Relaxed structures from a DFT study of an N dangling bond (backed by two Si) near the interface of SiO2 on Si3N4 (model 2)

They can include metastable forms and reference structures, such as a clean host or a free molecule. Learned potentials proposed many of the starting structures, and made any amorphous part.

A periodic cell (H33N162O144Si188, net moment 1 μB), relaxed in HSE06:
527
Lattice="11.3 11.3 0 -11.3 11.3 0 -0.2279 0.9257 25.4412" pbc="T T T"
O -1.446 2.142 0.103
O 3.1 3.396 0.135
O -0.812 9.27 0.116
Si -9.787 11.967 0.145
Si 1.516 11.966 0.143
O -1.444 13.444 0.091
O 3.108 14.691 0.131
O -0.811 20.57 0.119
H -4.999 5.019 0.378
H -4.996 16.329 0.37
H -8.873 9.178 0.686
H 2.425 9.181 0.683
N -4.074 5.173 0.758
O -0.629 6.547 0.83
N -4.07 16.48 0.75
O -0.624 17.848 0.822
N 2.083 5.819 0.873
H -3.695 8.992 0.918
H 7.609 8.999 0.914
Si -2.592 12.597 0.891
Si 8.708 12.592 0.903
N 2.091 17.115 0.866
O -8.394 12.24 0.975
O 2.911 12.236 0.971
H 2.61 6.634 1.165
N -4.337 8.281 1.225
N 6.968 8.287 1.221
N -10.974 11.464 1.246
N 0.328 11.463 1.243
H 2.622 17.927 1.158
Si 0.229 9.715 1.292
N -3.963 13.653 1.346
Si 0.23 21.014 1.295
N 7.339 13.647 1.356
N 1.83 9.107 1.498
Si -8.213 13.778 1.476
Si 3.093 13.773 1.474
N 1.831 20.408 1.501
N -1.721 4.23 1.56
N -1.72 15.531 1.551
Si -3.999 6.62 1.661
Si -3.993 17.925 1.655
Si -3.422 3.953 1.795
Si -3.422 15.258 1.787
H -5.647 11.749 1.897
H 5.66 11.738 1.914
N 1.568 3.003 2.224
Si 1.717 4.813 2.216
Si -1.12 5.742 2.174
N 1.573 14.297 2.217
Si 1.722 16.108 2.208
Si -1.116 17.042 2.165
Si -5.296 13.093 2.391
Si 6.008 13.085 2.402
N -5.451 6.659 2.528
N 5.852 6.664 2.521
Si -5.438 8.346 2.545
Si 5.867 8.35 2.54
N 9.213 12.146 2.508
N -2.086 12.153 2.494
N -6.818 14.037 2.483
N 4.487 14.03 2.486
N -2.577 6.507 2.748
N -2.572 17.81 2.742
N -0.504 9.778 2.826
Si -0.503 11.501 2.768
Si 10.801 11.499 2.773
N -0.499 21.078 2.83
N -6.992 8.911 2.93
N 4.312 8.916 2.926
N 0.357 5.548 3.049
Si -8.628 9.319 3.01
Si 2.675 9.32 3.005
N 0.361 16.845 3.036
H 5.35 6.02 3.096
H 5.341 17.316 3.101
H -1.185 9.146 3.211
H -1.168 20.439 3.225
H -8.595 11.68 3.268
H 2.687 11.68 3.27
N -3.819 4.259 3.489
N -3.819 15.565 3.481
N 2.749 4.886 3.584
N 2.752 16.181 3.577
N -8.489 10.858 3.833
N 2.813 10.857 3.829
Si 1.101 2.455 3.896
Si 1.101 13.751 3.888
Si -7.513 14.823 3.932
Si 3.787 14.819 3.932
Si -2.849 12.545 3.99
Si 8.456 12.538 4.007
N -4.516 13.048 3.961
N 6.79 13.042 3.974
N 0.267 0.95 4.116
N -4.843 8.93 4.104
N 6.462 8.935 4.101
N 0.268 12.247 4.109
Si -3.143 5.673 4.167
N 1.95 8.29 4.181
Si -3.138 16.976 4.162
N 1.95 19.593 4.189
H 0.989 8.592 4.319
H 0.995 19.907 4.344
Si 1.211 5.08 4.495
Si 1.208 16.376 4.485
Si -6.502 8.804 4.609
Si 4.804 8.809 4.604
N -8.64 13.709 4.598
N 2.659 13.704 4.594
Si -4.591 14.642 4.717
Si 6.707 14.637 4.723
N 0.343 3.64 4.916
N 0.339 14.936 4.901
N -2.139 13.753 5.047
N -2.125 2.45 5.059
N -6.253 15.066 5.061
N 5.048 15.062 5.063
N -1.744 5.463 5.2
N -4.281 6.427 5.232
N -7.057 7.218 5.193
N 4.245 7.222 5.185
N -2.467 11.274 5.159
N 8.842 11.273 5.189
N -1.737 16.763 5.192
N -4.282 17.729 5.222
Si -3.995 8.135 5.335
Si 7.31 8.134 5.331
Si 2.587 7.432 5.495
N -2.315 8.257 5.532
Si -7.965 11.146 5.464
Si 3.333 11.145 5.46
Si 2.582 18.724 5.5
N -2.308 19.548 5.523
Si -1.233 3.844 5.623
Si -1.235 15.139 5.613
N 1.758 5.927 5.812
Si -10.889 11.578 5.78
Si 0.408 11.585 5.78
N 1.751 17.219 5.801
N -7.056 9.79 5.866
N 4.242 9.788 5.863
N -0.108 9.918 5.935
N -0.106 21.211 5.929
Si -1.86 9.869 5.958
Si 9.451 9.852 5.958
Si -5.772 6.713 6.15
Si 5.53 6.714 6.14
N -7.033 12.415 6.216
N 4.266 12.412 6.212
Si -8.464 13.338 6.249
Si 2.833 13.335 6.245
N -9.336 11.813 6.348
N 1.962 11.809 6.347
Si -2.111 12.564 6.286
Si 9.203 12.571 6.298
N -3.959 15.117 6.265
N 7.347 15.104 6.272
Si -1.764 6.788 6.373
Si -1.742 18.086 6.37
N -5.061 8.234 6.708
N 6.241 8.235 6.702
Si -6.439 15.169 6.816
Si 4.86 15.163 6.818
N -0.539 1.166 6.926
N -0.546 12.487 6.897
N -0.287 7.199 7.115
N 2.059 8.048 7.06
Si 0.506 8.796 7.109
N -0.293 18.513 7.147
N 2.054 19.331 7.06
Si 0.509 20.105 7.138
Si -5.975 9.589 7.229
Si 5.321 9.584 7.226
N -8.116 14.787 7.161
N 3.186 14.781 7.154
Si 1.275 6.466 7.336
Si -4.097 16.497 7.349
N -5.846 16.773 7.296
N 5.458 16.765 7.3
Si 1.256 17.76 7.32
N -1.14 3.812 7.43
Si -4.096 5.184 7.358
N -1.142 15.118 7.418
N 8.789 10.046 7.526
N -2.481 10.104 7.527
N -5.161 11.069 7.5
N 6.131 11.066 7.501
N -3.108 12.772 7.639
N -2.722 17.488 7.646
N -2.722 6.177 7.659
Si -6.268 12.375 7.725
Si 5.025 12.371 7.723
N 8.197 12.749 7.651
Si -4.01 14.175 7.735
Si 7.292 14.158 7.741
N -5.679 13.962 7.827
N 5.622 13.953 7.827
Si -0.47 2.376 8.141
Si -3.601 11.194 8.135
Si 7.69 11.173 8.135
Si -0.48 13.675 8.126
H -1.83 9.737 8.227
H -2.181 20.688 8.219
N 1.126 2.656 8.634
Si 2.364 3.802 8.616
Si -2.036 4.837 8.584
N -0.134 9.228 8.603
N 1.121 13.947 8.614
Si 2.355 15.097 8.603
Si -2.034 16.146 8.567
N 0.101 20.81 8.61
H -0.127 21.793 8.582
N 1.821 5.494 8.682
N -6.679 9.368 8.735
N 4.626 9.359 8.735
N -3.607 15.468 8.746
N 1.813 16.781 8.662
N -3.605 4.152 8.753
H -7.156 8.481 8.933
H 4.152 8.472 8.942
N -7.032 12.104 9.289
N 4.264 12.096 9.286
H 7.708 11.011 9.56
H -3.587 11.066 9.562
N -0.929 1.909 9.834
N -0.94 13.224 9.819
N -1.229 5.233 10.042
Si -6.802 10.525 9.956
Si 4.505 10.521 9.955
N -1.216 16.545 10.017
N 3.695 18.574 10.041
Si 2.22 6.403 10.087
N 3.705 7.272 10.069
N -8.084 14.723 10.14
N 3.214 14.718 10.125
Si 2.209 17.704 10.052
Si 0.73 2.163 10.243
Si -0.006 8.732 10.21
Si 0.722 13.464 10.223
Si 0.023 20.119 10.159
H 4.589 6.834 10.285
H 4.575 18.136 10.273
N 1.362 19.131 10.416
N 1.38 7.824 10.491
Si -7.729 13.067 10.522
Si 3.564 13.065 10.514
H -4.252 8.366 10.615
H 7.069 8.41 10.597
N -1.542 19.412 10.605
N -1.559 8.074 10.698
N -9.35 12.444 10.8
N 1.943 12.444 10.784
N -8.219 10.069 10.929
N 3.088 10.064 10.927
Si -1.702 6.465 11.12
Si 2.921 8.395 11.14
N 0.219 10.184 11.054
Si -1.661 17.806 11.068
Si 2.899 19.698 11.101
N -5.546 10.711 11.152
N 5.761 10.712 11.152
N -3.447 12.868 11.242
N 7.856 12.862 11.24
N 0.718 14.823 11.235
N 0.23 21.473 11.152
N 0.722 3.516 11.261
Si -3.06 8.643 11.411
N -2.721 10.313 11.423
N 8.604 10.328 11.443
Si -1.791 13.284 11.364
Si 9.512 13.277 11.381
H -4.052 13.666 11.396
H 7.253 13.661 11.394
Si -3.028 19.955 11.388
Si 2.303 3.969 11.528
Si -0.594 4.487 11.527
Si 1.708 10.946 11.511
Si 2.297 15.277 11.505
Si -0.594 15.802 11.502
N 2.269 5.615 11.608
Si -9.584 10.955 11.55
N 2.269 16.922 11.579
O -3.238 17.611 11.613
O -3.271 6.264 11.66
Si -4.016 11.35 11.731
Si 7.29 11.346 11.741
Si -1.162 10.615 11.954
Si -1.152 21.925 12.018
N -6.884 12.905 12.107
N 4.405 12.903 12.101
N -1.774 3.484 12.206
N -1.762 14.79 12.191
N -0.573 17.331 12.34
O 4.658 5.349 12.426
N -0.585 6.004 12.373
N -0.857 12.253 12.387
N 10.453 12.271 12.419
O 4.661 16.653 12.419
Si -6.196 11.363 12.592
Si 5.103 11.367 12.588
N 3.301 7.86 12.713
N 3.272 19.165 12.679
Si 3.286 17.485 12.827
Si 3.289 6.178 12.853
O 2.689 3.381 12.971
O 2.676 14.691 12.95
O -4.238 15.227 12.951
O 7.046 15.21 12.979
N -3.168 8.232 13.126
N -3.125 19.544 13.103
Si -3.509 6.556 13.303
N -9.736 11.206 13.296
N 1.55 11.172 13.259
Si -3.48 17.871 13.263
H -7.681 8.512 13.367
H 3.654 8.497 13.408
N -4.663 11.396 13.379
N 6.633 11.396 13.383
Si -5.545 16.043 13.439
O -7.226 10.506 13.474
O 4.072 10.509 13.467
Si -7.364 13.833 13.502
Si 3.907 13.829 13.492
Si -2.703 15.192 13.543
Si 5.734 16.031 13.451
Si -2.716 3.882 13.561
N -0.985 10.091 13.584
N -0.992 21.437 13.658
Si -0.061 11.528 13.776
Si -0.046 22.865 13.816
O -4.912 17.471 13.95
O -4.936 6.149 13.991
Si -0.895 6.265 14.082
N -2.411 16.793 14.118
Si -0.88 17.58 14.054
N -2.428 5.481 14.152
Si -2.119 9.038 14.249
O -6.334 14.864 14.242
O 4.933 14.853 14.243
Si -8.391 11.272 14.311
Si 2.886 11.258 14.287
O 2.905 17.073 14.348
Si -2.116 20.345 14.269
O 2.898 5.76 14.369
O -7.835 12.772 14.617
O 3.411 12.769 14.596
O -1.218 7.745 14.727
O -2.514 14.108 14.738
O 8.783 14.092 14.749
O -1.204 19.05 14.723
O 0.338 17.003 14.939
O 0.326 5.699 14.968
Si -4.356 11.007 15.029
Si 6.93 10.998 15.034
O 8.171 9.923 15.235
O -3.094 9.953 15.221
O 0.033 12.13 15.242
O 0.066 0.882 15.276
Si 1.835 16.87 15.539
Si 1.825 5.559 15.56
O -5.665 10.314 15.711
O 5.61 10.318 15.703
O -8.396 10.532 15.738
O 2.88 10.524 15.719
O -4.137 12.397 15.872
O 7.155 12.384 15.881
O 1.886 4.066 16.181
Si -3.007 13.515 16.172
Si 8.287 13.501 16.183
O 1.9 15.378 16.162
Si 4.248 10.145 16.541
Si -7.026 10.146 16.552
O 2.188 6.659 16.688
O 2.195 17.971 16.669
Si -0.327 0.866 16.85
Si -0.329 12.156 16.823
O -7.237 8.601 16.942
O 4.045 8.599 16.93
O -1.861 12.65 16.939
O 9.431 12.63 16.948
O -3.472 14.813 17.057
O 7.828 14.8 17.068
O 3.066 13.357 17.346
Si 1.788 3.037 17.419
O -2.29 5.958 17.422
O -8.259 13.334 17.351
O 0.506 13.386 17.418
Si 1.8 14.342 17.394
O -2.295 17.268 17.42
O 0.481 2.099 17.478
O -0.633 8.079 17.545
O 0.051 10.703 17.477
O -0.632 19.384 17.545
O 0.06 22.006 17.484
Si 2.961 7.67 17.686
Si 2.968 18.97 17.68
O -6.953 11.08 17.863
O 4.32 11.076 17.853
Si -3.4 4.87 17.954
Si -3.404 16.178 17.95
O -4.89 5.543 18.07
O -4.895 16.848 18.072
Si 0.243 9.266 18.246
Si 0.25 20.566 18.249
Si -1.201 6.766 18.325
O 1.795 8.677 18.318
Si -1.203 18.072 18.324
O 1.8 19.974 18.315
Si -7.53 12.443 18.471
Si 3.769 12.447 18.468
O 3.946 18.062 18.649
O 3.947 6.774 18.656
O 1.78 3.866 18.797
O 0.082 5.87 18.775
O 1.765 15.163 18.776
O 0.079 17.174 18.773
O -6.334 13.36 19.05
O 4.976 13.342 19.057
Si -6.044 17.24 19.179
Si 5.258 17.232 19.174
O -2.817 4.545 19.423
O -2.82 15.848 19.417
Si 0.83 4.778 19.722
O -1.907 7.305 19.688
O -0.443 9.471 19.725
O -8.567 12.105 19.686
O 2.726 12.116 19.68
Si 0.826 16.074 19.71
O -1.908 18.61 19.687
O -0.436 20.77 19.728
O -6.61 15.863 19.822
O 4.694 15.852 19.813
O -2.532 13.409 20.115
O 8.778 13.409 20.125
O -0.377 3.864 20.345
Si -6.35 14.363 20.318
Si 4.957 14.356 20.318
O -0.381 15.158 20.332
O -5.292 6.725 20.381
Si -1.985 14.934 20.442
O -5.292 18.033 20.385
Si -1.98 3.636 20.451
Si -1.427 8.525 20.634
Si -1.427 19.827 20.635
O 1.879 5.437 20.767
O -4.869 11.76 20.792
O 6.443 11.755 20.796
O 1.879 16.724 20.759
Si -3.826 12.987 21
Si 7.482 12.986 21.006
O -4.877 14.248 20.998
O 6.428 14.245 21.001
O -2.768 9.19 21.261
Si -8.354 12.441 21.26
Si 2.946 12.443 21.256
O -7.563 13.882 21.312
O 3.74 13.882 21.311
O -2.768 20.493 21.263
O -0.518 7.97 21.852
O -7.322 11.345 21.88
O 3.982 11.345 21.869
O -2.412 15.309 21.945
O -0.521 19.272 21.856
O -2.413 4.011 21.953
Si -5.395 6.505 21.992
O -9.772 12.401 22.049
O 1.53 12.4 22.047
Si -5.392 17.808 21.996
Si 2.658 6.04 22.077
Si -5.734 11.326 22.133
Si 5.569 11.324 22.131
Si 2.655 17.334 22.067
O 4.282 6.259 22.21
O 2.101 7.551 22.175
O 4.279 17.556 22.202
O 2.096 18.846 22.16
O -5.193 9.863 22.411
O 6.105 9.859 22.413
O -3.141 12.621 22.429
O 8.163 12.623 22.438
Si -3.776 9.111 22.547
Si 7.525 9.112 22.549
O 1.116 9.925 22.575
O -4.673 16.505 22.593
O 6.624 16.504 22.597
O 1.119 21.225 22.575
O -4.427 7.625 22.709
Si 0.814 8.355 22.68
O -4.422 18.925 22.713
Si 0.816 19.655 22.676
Si -10.507 11.401 23.12
Si 0.793 11.403 23.118
Si -3.391 4.433 23.172
Si -3.388 15.735 23.166
O 2.14 16.358 23.249
O 2.138 5.06 23.254
O -0.817 11.545 23.371
O 10.483 11.543 23.374
O -5.427 12.247 23.453
O 5.873 12.244 23.454
O -2.913 9.82 23.754
O 8.386 9.822 23.756
Si -3.965 12.879 23.801
Si 7.334 12.878 23.808
O -4.058 14.474 23.944
O 7.237 14.473 23.951
O -2.419 5.189 24.217
O 0.579 7.981 24.218
O -2.413 16.492 24.208
O 0.591 19.28 24.214
Si -1.946 10.965 24.44
Si 9.354 10.965 24.443
O 1.038 2.843 24.565
Si 1.557 4.389 24.594
O -9.798 11.627 24.57
O 1.503 11.626 24.568
O 1.042 14.142 24.562
Si 1.563 15.687 24.592
N 0.143 5.267 25.081
N -3.053 12.209 25.116
N 8.246 12.207 25.123
N 0.149 16.566 25.078
Si -1.445 4.671 25.43
Si 0.42 6.947 25.416
Si -1.442 15.973 25.422
Si 0.427 18.246 25.412
